Relaxed structures from a DFT study of the Σ9 (221)[1-10] symmetric tilt grain boundary in L12 Al3Sc

They can include metastable forms and reference structures, such as a clean host or a free molecule. Learned potentials proposed many of the starting structures, and made any amorphous part.

One form of the boundary (54 Al and 18 Sc atoms), relaxed in r2SCAN:
72
Lattice="5.7793 0 0 2.8897 8.669 0 0 0 25.2206" pbc="T T T"
Al 4.338 7.832 0.363
Al 7.221 7.832 0.363
Al 2.89 1.581 1.041
Sc 5.779 1.563 1.032
Al 1.442 3.983 1.749
Al 4.338 3.983 1.749
Sc 2.89 6.41 2.424
Al 5.779 6.386 2.475
Al 1.454 0.127 3.095
Al 4.326 0.127 3.095
Sc 2.89 2.578 3.753
Al 5.779 2.563 3.794
Al 4.399 4.9 4.468
Al 7.159 4.9 4.468
Al 2.89 7.529 5.186
Sc 5.779 7.334 5.251
Al 1.439 1.093 5.681
Al 4.34 1.093 5.681
Al 5.779 5.021 6.889
Sc 2.89 5.209 6.871
Al 1.493 2.807 7.628
Al 4.286 2.807 7.628
Al 2.89 0.319 8.037
Sc 5.779 0.284 8.062
Al 4.361 6.615 8.844
Al 7.198 6.615 8.844
Al 2.89 4.235 9.619
Sc 5.779 4.204 9.621
Al 1.45 1.788 10.233
Al 4.329 1.788 10.233
Al 2.89 8.064 10.893
Sc 5.779 8.055 10.906
Al 4.333 5.658 11.616
Al 7.226 5.658 11.616
Sc 2.89 3.245 12.326
Al 5.779 3.216 12.309
Al 1.448 0.837 12.973
Al 4.331 0.837 12.973
Sc 2.89 7.106 13.643
Al 5.779 7.088 13.651
Al 4.331 4.686 14.359
Al 7.227 4.686 14.359
Sc 5.779 2.259 15.034
Al 2.89 2.283 15.085
Al 4.343 8.542 15.705
Al 7.215 8.542 15.705
Al 2.89 6.106 16.405
Sc 5.779 6.091 16.363
Al 1.51 3.769 17.078
Al 4.27 3.769 17.078
Al 5.779 1.14 17.796
Sc 2.89 1.335 17.861
Al 4.329 7.576 18.291
Al 7.23 7.576 18.291
Sc 5.779 3.46 19.481
Al 2.89 3.648 19.499
Al 4.383 5.862 20.239
Al 7.176 5.862 20.239
Al 5.779 8.35 20.647
Sc 2.89 8.385 20.672
Al 1.471 2.054 21.455
Al 4.308 2.054 21.455
Al 5.779 4.434 22.23
Sc 2.89 4.465 22.231
Al 4.34 6.881 22.843
Al 7.219 6.881 22.843
Sc 2.89 0.614 23.517
Al 5.779 0.605 23.503
Al 1.443 3.011 24.227
Al 4.336 3.011 24.227
Sc 5.779 5.424 24.936
Al 2.89 5.453 24.919

One form of the boundary (114 Al and 38 Sc atoms), relaxed in r2SCAN:
152
Lattice="11.5587 0 0 2.8897 8.669 0 0 0 26.6953" pbc="T T T"
Al 1.445 0.118 0.319
Al 4.334 0.121 0.328
Al 7.225 0.122 0.334
Al 10.119 0.119 0.325
Al 2.891 2.514 0.958
Sc 5.78 2.531 0.974
Al 8.67 2.515 0.969
Sc 11.561 2.532 0.999
Al 4.329 4.944 1.646
Al 13.003 4.946 1.661
Al 7.231 4.953 1.653
Al 10.118 4.955 1.666
Sc 2.887 7.335 2.417
Al 5.784 7.345 2.419
Al 11.557 7.346 2.433
Sc 8.674 7.356 2.44
Al 1.451 1.072 3.043
Al 4.343 1.096 3.052
Al 7.223 1.098 3.066
Al 10.107 1.074 3.055
Sc 2.88 3.504 3.607
Sc 8.681 3.521 3.608
Al 5.783 3.568 3.704
Al 11.557 3.527 3.752
Al 4.346 5.821 4.481
Al 7.209 5.832 4.486
Al 10.094 5.845 4.497
Al 13.03 5.832 4.496
Sc 11.552 8.321 5.15
Sc 5.794 8.35 5.123
Al 2.901 8.381 5.312
Al 8.666 8.489 5.369
Al 1.441 2.113 5.611
Al 10.099 2.115 5.612
Al 4.419 2.256 5.63
Al 7.159 2.26 5.632
Sc 11.554 4.268 6.684
Al 4.4 6.621 6.974
Al 7.171 6.635 6.976
Al 10.054 6.693 6.985
Al 13.056 6.679 6.985
Sc 2.959 4.159 7.334
Sc 8.597 4.17 7.344
Al 5.778 4.134 7.447
Al 1.471 1.843 8.233
Al 10.086 1.845 8.233
Al 4.317 1.781 8.252
Al 7.238 1.785 8.255
Al 5.774 8.132 8.778
Al 11.564 8.134 8.777
Sc 2.901 8.103 8.942
Sc 8.658 8.092 8.961
Al 10.146 5.61 9.447
Al 12.976 5.61 9.446
Al 4.332 5.633 9.534
Al 7.217 5.631 9.535
Al 2.886 3.259 10.2
Al 8.669 3.261 10.199
Sc 5.776 3.242 10.304
Sc 11.559 3.249 10.271
Al 1.446 0.849 10.949
Al 10.111 0.846 10.94
Al 4.332 0.838 10.966
Al 7.225 0.836 10.957
Al 2.885 7.083 11.596
Sc 5.775 7.094 11.589
Al 8.671 7.083 11.602
Sc 11.559 7.09 11.565
Al 4.331 4.69 12.299
Al 7.22 4.686 12.295
Al 10.117 4.688 12.274
Al 13.002 4.69 12.279
Sc 2.886 2.279 12.986
Al 5.777 2.261 13.006
Sc 8.67 2.281 12.978
Al 11.559 2.273 12.989
Al 4.329 8.55 13.673
Al 7.223 8.547 13.682
Al 10.114 8.548 13.676
Al 13.003 8.551 13.666
Sc 2.888 6.137 14.347
Sc 8.668 6.138 14.322
Al 5.778 6.154 14.317
Al 11.557 6.155 14.305
Al 1.446 3.723 15.008
Al 4.33 3.714 15.013
Al 7.218 3.716 15
Al 10.12 3.725 14.994
Al 2.892 1.323 15.78
Sc 5.775 1.313 15.787
Al 8.665 1.324 15.767
Sc 11.562 1.334 15.764
Al 4.342 7.595 16.402
Al 7.225 7.571 16.413
Al 10.105 7.573 16.4
Al 12.997 7.597 16.39
Sc 5.768 5.148 16.955
Sc 11.569 5.165 16.955
Al 2.892 5.142 17.099
Al 8.665 5.101 17.051
Al 1.418 2.837 17.843
Al 4.355 2.824 17.845
Al 7.239 2.837 17.834
Al 10.102 2.848 17.828
Sc 2.896 0.348 18.497
Sc 8.655 0.319 18.471
Al 5.782 0.18 18.716
Al 11.547 0.288 18.66
Al 7.29 6.409 18.979
Al 10.03 6.413 18.977
Al 4.349 6.554 18.96
Al 13.008 6.557 18.959
Sc 2.894 4.401 20.032
Al 1.392 1.99 20.333
Al 4.394 1.976 20.332
Al 7.277 2.034 20.323
Al 10.048 2.048 20.322
Sc 5.852 4.499 20.691
Sc 11.489 4.51 20.681
Al 8.67 4.535 20.795
Al 4.362 6.824 21.581
Al 12.977 6.826 21.58
Al 7.211 6.884 21.603
Al 10.131 6.888 21.6
Al 2.884 0.535 22.125
Al 8.674 0.537 22.126
Sc 5.791 0.577 22.308
Sc 11.547 0.566 22.289
Al 1.473 3.059 22.793
Al 4.303 3.059 22.795
Al 7.231 3.038 22.882
Al 10.116 3.036 22.882
Al 5.779 5.408 23.546
Al 11.562 5.41 23.547
Sc 2.889 5.42 23.618
Sc 8.673 5.427 23.651
Al 4.338 7.823 24.288
Al 7.224 7.833 24.305
Al 10.117 7.831 24.313
Al 13.003 7.82 24.296
Sc 2.889 1.579 24.912
Al 5.778 1.586 24.95
Sc 8.673 1.575 24.936
Al 11.563 1.586 24.944
Al 1.446 3.979 25.626
Al 4.332 3.981 25.621
Al 7.228 3.983 25.643
Al 10.118 3.979 25.647
Al 2.89 6.396 26.337
Sc 5.778 6.388 26.326
Sc 11.562 6.39 26.334
Al 8.672 6.408 26.353

One form of the boundary (54 Al and 18 Sc atoms), relaxed in r2SCAN:
72
Lattice="5.7793 0 0 2.8897 8.669 0 0 0 25.2342" pbc="T T T"
Al 3.374 8.666 0.34
Al 3.374 0.003 0.384
Sc 1.92 2.409 1.027
Al 4.807 2.406 1.034
Al 3.366 4.822 1.742
Al 6.256 4.829 1.739
Al 7.693 7.222 2.441
Sc 4.795 7.216 2.459
Al 0.451 0.945 2.997
Al 3.345 0.959 3.114
Al 1.935 3.436 3.745
Sc 4.85 3.399 3.778
Al 6.251 5.832 4.505
Al 3.31 5.743 4.551
Sc 7.838 8.179 5.176
Al 4.961 8.081 5.435
Al 0.752 1.796 5.487
Al 3.43 1.878 5.671
Sc 1.445 4.267 6.67
Al 4.335 4.367 6.67
Al 5.239 1.878 7.67
Al 2.138 1.796 7.854
Al 3.708 8.081 7.906
Sc 6.61 8.179 8.165
Al 5.359 5.743 8.789
Al 2.418 5.832 8.836
Sc 3.819 3.399 9.563
Al 6.734 3.436 9.596
Al 5.324 0.959 10.227
Al 2.438 0.945 10.344
Sc 3.874 7.216 10.882
Al 6.755 7.222 10.9
Al 2.413 4.829 11.602
Al 5.303 4.822 11.598
Sc 0.97 2.409 12.313
Al 3.862 2.406 12.307
Al 5.295 0.003 12.957
Al 5.295 8.666 13.001
Sc 6.749 6.26 13.644
Al 3.862 6.263 13.651
Al 2.413 3.84 14.356
Al 5.303 3.847 14.36
Al 0.976 1.447 15.058
Sc 3.874 1.453 15.076
Al 8.218 7.724 15.614
Al 5.324 7.71 15.731
Al 6.734 5.233 16.362
Sc 3.819 5.27 16.395
Al 2.418 2.837 17.122
Al 5.359 2.926 17.168
Sc 0.831 0.49 17.793
Al 3.708 0.588 18.052
Al 7.917 6.873 18.104
Al 5.239 6.791 18.288
Al 4.335 4.302 19.288
Sc 7.224 4.402 19.288
Al 3.43 6.791 20.287
Al 4.961 0.588 20.523
Al 6.532 6.873 20.471
Sc 2.059 0.49 20.782
Al 3.31 2.926 21.407
Al 6.251 2.837 21.453
Al 1.935 5.233 22.213
Sc 4.85 5.27 22.18
Al 3.345 7.71 22.844
Al 6.231 7.724 22.961
Al 1.914 1.447 23.517
Sc 4.795 1.453 23.499
Al 3.366 3.847 24.215
Al 6.256 3.84 24.219
Al 4.807 6.263 24.924
Sc 7.699 6.26 24.931

One form of the boundary (54 Al and 18 Sc atoms), relaxed in r2SCAN:
72
Lattice="5.7793 0 0 2.8897 8.669 0 0 0 25.2342" pbc="T T T"
Al 6.263 8.666 0.32
Al 0.484 0.003 0.364
Al 1.918 2.406 1.014
Sc 4.81 2.409 1.007
Al 3.366 4.829 1.719
Al 6.256 4.822 1.722
Al 4.803 7.222 2.421
Sc 7.684 7.216 2.439
Al 3.341 0.945 2.977
Al 0.456 0.96 3.094
Al 4.825 3.436 3.725
Sc 1.96 3.399 3.758
Al 6.2 5.743 4.531
Al 3.362 5.832 4.485
Sc 4.949 8.179 5.156
Al 7.85 8.081 5.415
Al 3.642 1.796 5.467
Al 6.32 1.878 5.651
Sc 4.335 4.266 6.65
Al 7.224 4.367 6.65
Al 2.349 1.878 7.65
Al 5.027 1.796 7.834
Al 6.598 8.081 7.886
Sc 3.72 8.179 8.145
Al 2.469 5.743 8.769
Al 5.308 5.832 8.816
Sc 6.709 3.399 9.543
Al 3.844 3.436 9.576
Al 2.434 0.96 10.207
Al 5.328 0.945 10.324
Al 3.866 7.222 10.88
Sc 6.764 7.216 10.862
Al 2.413 4.822 11.578
Al 5.303 4.829 11.582
Al 0.972 2.406 12.287
Sc 3.859 2.409 12.293
Al 2.406 0.003 12.937
Al 8.185 8.666 12.981
Sc 3.859 6.26 13.624
Al 6.751 6.263 13.631
Al 2.413 3.847 14.34
Al 5.303 3.84 14.336
Al 3.866 1.447 15.038
Sc 0.985 1.453 15.056
Al 5.328 7.724 15.594
Al 8.213 7.709 15.711
Al 3.844 5.233 16.342
Sc 6.709 5.27 16.375
Al 5.308 2.837 17.102
Al 2.469 2.926 17.148
Sc 3.72 0.49 17.773
Al 0.819 0.588 18.032
Al 5.027 6.873 18.084
Al 2.349 6.791 18.268
Al 1.445 4.302 19.267
Sc 4.335 4.403 19.267
Al 6.32 6.791 20.267
Al 2.071 0.588 20.503
Al 3.642 6.873 20.451
Sc 4.949 0.49 20.762
Al 3.362 2.837 21.433
Al 6.2 2.926 21.387
Al 4.825 5.233 22.193
Sc 1.96 5.27 22.16
Al 6.235 7.709 22.824
Al 3.341 7.724 22.941
Al 4.803 1.447 23.497
Sc 1.905 1.453 23.479
Al 3.366 3.84 24.199
Al 6.256 3.847 24.195
Sc 4.81 6.26 24.911
Al 7.697 6.263 24.904

One form of the boundary (54 Al and 18 Sc atoms), relaxed in r2SCAN:
72
Lattice="5.7793 0 0 2.8897 8.669 0 0 0 25.2205" pbc="T T T"
Al 4.338 7.832 0.345
Al 7.221 7.832 0.345
Al 2.89 1.581 1.023
Sc 5.779 1.564 1.015
Al 1.442 3.983 1.731
Al 4.338 3.983 1.731
Sc 2.89 6.41 2.406
Al 5.779 6.386 2.457
Al 1.454 0.127 3.077
Al 4.326 0.127 3.077
Sc 2.89 2.578 3.735
Al 5.779 2.563 3.776
Al 4.399 4.9 4.45
Al 7.159 4.9 4.45
Sc 5.779 7.334 5.233
Al 2.89 7.529 5.168
Al 1.439 1.093 5.663
Al 4.34 1.093 5.663
Al 5.779 5.021 6.871
Sc 2.89 5.209 6.853
Al 1.493 2.807 7.61
Al 4.286 2.807 7.61
Al 2.89 0.319 8.019
Sc 5.779 0.284 8.044
Al 4.361 6.615 8.826
Al 7.198 6.615 8.826
Al 2.89 4.235 9.601
Sc 5.779 4.204 9.603
Al 1.45 1.788 10.215
Al 4.329 1.788 10.215
Al 2.89 8.064 10.875
Sc 5.779 8.055 10.888
Al 4.333 5.658 11.598
Al 7.226 5.658 11.598
Sc 2.89 3.245 12.308
Al 5.779 3.216 12.291
Al 1.448 0.837 12.955
Al 4.331 0.837 12.955
Sc 2.89 7.105 13.625
Al 5.779 7.088 13.633
Al 4.331 4.686 14.341
Al 7.227 4.686 14.341
Sc 5.779 2.259 15.016
Al 2.89 2.283 15.067
Al 4.343 8.542 15.687
Al 7.215 8.542 15.687
Sc 5.779 6.091 16.346
Al 2.89 6.106 16.387
Al 1.51 3.769 17.06
Al 4.27 3.769 17.06
Al 5.779 1.14 17.778
Sc 2.89 1.335 17.843
Al 4.329 7.576 18.273
Al 7.23 7.576 18.273
Sc 5.779 3.46 19.463
Al 2.89 3.648 19.481
Al 4.383 5.862 20.221
Al 7.176 5.862 20.221
Al 5.779 8.35 20.629
Sc 2.89 8.385 20.654
Al 1.471 2.054 21.437
Al 4.308 2.054 21.437
Al 5.779 4.434 22.212
Sc 2.89 4.465 22.213
Al 4.34 6.881 22.825
Al 7.219 6.881 22.825
Sc 2.89 0.614 23.499
Al 5.779 0.605 23.485
Al 1.443 3.011 24.209
Al 4.336 3.011 24.209
Sc 5.779 5.424 24.918
Al 2.89 5.453 24.901

The cleaved cell (54 Al and 18 Sc atoms), relaxed in r2SCAN:
72
Lattice="5.7793 0 0 2.8897 8.669 0 0 0 38.2206" pbc="T T F"
Al 5.781 4.999 7.039
Sc 2.891 5.19 7.088
Al 1.48 2.746 7.701
Al 4.303 2.746 7.701
Al 2.891 0.413 8.336
Sc 5.781 0.355 8.45
Al 4.371 6.642 9.035
Al 7.191 6.642 9.035
Al 2.891 4.194 9.797
Sc 5.781 4.234 9.895
Al 1.471 1.822 10.46
Al 4.311 1.822 10.46
Al 2.891 8.071 11.151
Sc 5.781 8.069 11.179
Al 4.33 5.675 11.852
Al 7.232 5.675 11.852
Sc 2.891 3.273 12.579
Al 5.781 3.265 12.566
Al 1.454 0.864 13.226
Al 4.328 0.864 13.226
Sc 2.891 7.128 13.884
Al 5.781 7.105 13.905
Al 4.33 4.712 14.616
Al 7.232 4.712 14.616
Al 2.891 2.305 15.339
Sc 5.781 2.286 15.28
Al 4.348 8.563 15.95
Al 7.214 8.563 15.95
Sc 5.781 6.112 16.633
Al 2.891 6.129 16.655
Al 1.512 3.784 17.326
Al 4.271 3.784 17.326
Al 5.781 1.161 18.038
Sc 2.891 1.352 18.105
Al 4.329 7.602 18.54
Al 7.233 7.602 18.54
Sc 5.781 3.469 19.734
Al 2.891 3.655 19.745
Al 4.385 5.875 20.474
Al 7.177 5.875 20.474
Sc 2.891 8.387 20.925
Al 5.781 8.362 20.896
Al 1.47 2.06 21.71
Al 4.313 2.06 21.71
Al 5.781 4.438 22.474
Sc 2.891 4.467 22.468
Al 4.338 6.883 23.093
Al 7.224 6.883 23.093
Sc 2.891 0.618 23.759
Al 5.781 0.611 23.753
Al 1.444 3.01 24.481
Al 4.339 3.01 24.481
Al 2.891 5.435 25.16
Sc 5.781 5.421 25.161
Al 4.326 7.834 25.808
Al 7.236 7.834 25.808
Al 2.891 1.571 26.52
Sc 5.781 1.58 26.535
Al 1.439 3.991 27.23
Al 4.343 3.991 27.23
Sc 2.891 6.388 27.858
Al 5.781 6.369 27.89
Al 1.414 0.117 28.563
Al 4.369 0.117 28.563
Sc 2.891 2.526 29.207
Al 5.781 2.569 29.465
Al 4.341 4.906 30.055
Al 7.221 4.906 30.055
Sc 5.781 7.332 30.543
Al 2.891 7.299 30.781
Al 1.395 0.966 31.182
Al 4.387 0.966 31.182
